Relaxed surfaces of Y4C5 (P2/m)

Miller indices refer to the conventional cell with roughly a = 12.0 Å, b = 3.7 Å, c = 6.6 Å, beta = 90.0°. A slab's termination, or an adsorbate's site, needn't be the most stable one. Unless it was free, the lattice is the bulk crystal's, which may come from another functional.

A (012) slab (50 C and 40 Y atoms), relaxed in r2SCAN:
90
Lattice="9.8769 0 0 -0.181 11.9298 0 0 0 26.828" pbc="T T F"
C 1.389 8.52 7.794
C 6.301 9.032 7.807
C 6.318 7.741 7.895
C 1.343 9.81 7.897
Y 8.804 8.18 8.1
Y 3.836 9.406 8.102
Y 1.996 0.206 8.602
Y 6.868 5.416 8.601
Y 1.781 6.256 8.558
Y 6.641 11.32 8.572
C 9.309 5.861 8.677
C 4.283 11.723 8.677
C 2.257 2.618 8.905
C 7.191 3.015 8.916
Y 4.767 2.148 9.106
Y 9.679 3.495 9.108
C 7.487 1.769 9.229
C 2.516 3.876 9.192
C 3.184 7.625 10.086
C 8.084 9.945 10.073
C 8.449 8.699 10.439
C 3.507 8.884 10.442
Y 6.024 8.176 10.47
Y 1.072 9.383 10.485
Y 9.103 0.356 10.966
Y 4.089 5.272 10.967
C 6.492 5.829 10.96
Y 8.939 6.378 11.013
Y 3.925 11.203 11.015
C 1.465 11.738 10.964
Y 2.07 2.15 11.481
C 9.487 2.655 11.489
C 4.537 2.987 11.49
Y 6.991 3.492 11.491
C 4.758 1.69 11.705
C 9.646 3.965 11.673
C 0.684 7.619 12.774
C 5.576 9.933 12.757
Y 3.267 8.121 12.909
C 5.694 8.62 12.886
C 0.742 8.938 12.888
Y 8.181 9.44 12.918
Y 6.359 0.343 13.42
Y 1.344 5.282 13.424
C 3.771 5.799 13.414
Y 6.198 6.315 13.404
Y 1.184 11.254 13.408
C 8.619 11.764 13.414
Y 9.238 2.157 13.91
C 6.8 2.659 13.94
C 1.848 2.978 13.942
Y 4.275 3.476 13.919
C 1.966 1.665 14.071
C 6.859 3.979 14.054
C 2.784 9.907 15.123
C 7.773 7.632 15.155
Y 0.551 8.106 15.337
C 3.005 8.611 15.338
C 7.932 8.943 15.339
Y 5.472 9.447 15.347
Y 3.617 0.395 15.814
Y 8.48 5.219 15.815
C 1.05 5.768 15.868
Y 3.453 6.326 15.861
Y 8.316 11.241 15.862
C 5.896 11.79 15.864
Y 6.47 2.214 16.343
C 4.035 2.713 16.386
C 8.97 2.898 16.389
Y 1.518 3.422 16.358
C 4.358 3.973 16.742
C 9.335 1.652 16.755
C 5.026 7.721 17.636
C 0.055 9.828 17.599
Y 7.74 8.102 17.72
Y 2.776 9.45 17.722
C 0.352 8.582 17.912
C 5.286 8.98 17.923
C 8.11 5.737 18.151
Y 0.674 6.181 18.227
Y 5.546 11.391 18.226
C 3.079 11.804 18.151
Y 0.901 0.277 18.256
Y 5.762 5.342 18.27
Y 3.706 2.191 18.726
Y 8.615 3.417 18.728
C 6.199 1.788 18.931
C 1.224 3.856 18.933
C 1.241 2.565 19.021
C 6.153 3.078 19.034

A (210) slab (40 C and 32 Y atoms), relaxed in r2SCAN:
72
Lattice="6.5923 0 0 -0.2712 14.0133 0 0 0 27.2868" pbc="T T F"
Y 4.592 6.589 7.722
Y 4.793 13.551 7.773
Y 4.054 3.027 7.92
Y 5.553 10.038 7.915
C 3.117 0.673 8.491
C -0.069 7.71 8.468
C 3.855 8.485 8.842
C 5.765 1.476 8.869
C 3.357 5.008 8.933
C 2.422 1.635 9.03
C 0.611 8.675 9.036
C 6.187 12.045 8.96
C 5.807 2.581 9.61
C 3.786 9.576 9.603
Y 0.768 0.007 10.07
Y 1.583 3.642 10.147
Y 2.285 7.034 10.073
Y 1.386 10.638 10.165
Y 4.807 4.578 10.829
Y 4.719 11.541 10.83
Y 4.037 1.185 10.931
Y 5.579 8.17 10.887
C 0.598 5.626 11.411
C 2.481 12.682 11.484
C 3.98 6.554 12.001
C 5.483 13.56 12.018
C 3.155 3.142 12.074
C 0.622 6.75 12.123
C 6.389 10.158 12.101
C 2.068 13.753 12.132
C 3.473 7.59 12.635
C 5.797 0.653 12.732
Y 1.57 1.719 13.316
Y 2.341 5.106 13.259
Y 1.34 8.725 13.349
Y 0.429 12.117 13.288
Y 4.71 9.651 13.938
Y 4.751 2.643 13.971
Y 5.621 6.259 13.999
Y 3.709 13.27 14.028
C 0.524 3.709 14.555
C 2.577 10.786 14.652
C 3.166 1.221 15.213
C 3.982 4.623 15.154
C 6.254 8.218 15.185
C 5.428 11.626 15.163
C 0.567 4.816 15.269
C 2.07 11.823 15.286
C 3.569 5.694 15.803
C 5.452 12.75 15.875
Y 2.284 3.178 16.356
Y 0.471 10.206 16.4
Y 1.331 6.836 16.457
Y 1.243 13.799 16.458
Y 4.739 0.721 17.139
Y 4.664 7.738 17.122
Y 5.553 4.355 17.217
Y 3.765 11.342 17.214
C 0.514 1.782 17.677
C 2.264 8.8 17.684
C 3.899 2.728 18.256
C 6.455 6.331 18.327
C 5.439 9.702 18.251
C 0.556 2.887 18.418
C 2.195 9.891 18.445
C 2.693 13.368 18.354
C 3.204 3.69 18.796
C 6.119 10.667 18.819
Y 2.267 1.336 19.367
Y 0.497 8.338 19.372
Y 1.257 4.825 19.513
Y 1.458 11.788 19.565

A (410) slab (50 C and 40 Y atoms), relaxed in r2SCAN:
90
Lattice="6.5923 0 0 -0.2712 18.9382 0 0 0 28.681" pbc="T T F"
C 6.332 4.566 8.09
Y 4.547 5.999 8.154
C 0.659 3.747 8.339
Y 4.631 9.379 9.012
Y 4.541 18.503 9.078
Y 2.284 2.373 9.374
C 5.642 7.403 9.638
C 3.458 4.638 9.706
C 0.142 0.665 10.064
C 2.707 10.199 10.086
C 3.222 16.919 10.063
Y 5.491 3.134 10.204
Y 0.987 5.768 10.253
Y 3.77 12.543 10.319
Y 1.51 15.434 10.407
C 4.053 1.1 10.566
C 5.359 10.748 10.72
C 2.944 4.206 10.875
C 2.014 10.879 10.95
C 0.722 1.434 10.964
Y 4.369 6.32 11.433
Y 0.298 8.976 11.384
Y 4.622 15.86 11.505
Y 2.155 18.498 11.56
C 3.793 1.856 11.671
C 5.44 11.527 11.81
C 6.258 4.643 11.942
C 2.854 14.105 11.9
C 1.974 7.227 12.077
C 0.466 16.681 12.193
Y 5.673 0.341 12.525
Y 3.673 9.814 12.544
Y 1.483 3.06 12.552
Y 1.193 12.347 12.626
C 5.248 7.883 13.057
C 2.079 8.002 13.145
C 3.835 17.332 13.242
C 0.402 17.486 13.26
Y 4.731 3.475 13.509
Y 4.468 12.99 13.581
Y 0.318 6.143 13.707
Y 2.108 15.559 13.776
C 5.758 8.668 13.994
C 3.179 18.1 14.081
C 6.325 1.785 14.307
C 2.894 11.254 14.307
C 2.609 4.408 14.533
C 0.029 13.84 14.62
Y 3.679 6.949 14.839
Y 5.469 16.365 14.907
Y 1.319 9.519 15.034
Y 1.328 0.095 15.105
C 5.385 5.023 15.354
C 1.953 5.176 15.373
C 3.708 14.507 15.47
C 0.539 14.626 15.557
Y 4.594 10.162 15.989
Y 4.576 0.51 16.062
Y 0.385 3.229 16.089
Y 2.114 12.694 16.07
C 5.322 5.827 16.421
C 3.814 15.281 16.537
C 2.934 8.404 16.715
C 6.121 17.865 16.672
C 0.348 10.982 16.804
C 2.266 1.715 16.943
Y 3.632 4.01 17.054
Y 1.166 6.649 17.11
Y 5.489 13.533 17.23
Y 1.418 16.189 17.181
C 5.336 2.136 17.651
C 3.774 11.63 17.665
C 2.844 18.303 17.739
C 0.428 11.761 17.894
C 2.005 2.471 18.048
Y 4.277 7.074 18.207
Y 2.017 9.965 18.296
Y 0.567 0.436 18.411
Y 4.801 16.74 18.362
C 3.08 12.31 18.529
C 5.917 2.905 18.55
C 2.565 5.59 18.551
C 2.329 17.87 18.908
C 0.146 15.106 18.977
Y 3.775 1.197 19.24
Y 1.247 4.005 19.536
Y 1.156 13.13 19.603
C 5.129 18.761 20.275
Y 1.241 16.51 20.46
C 6.048 17.943 20.525
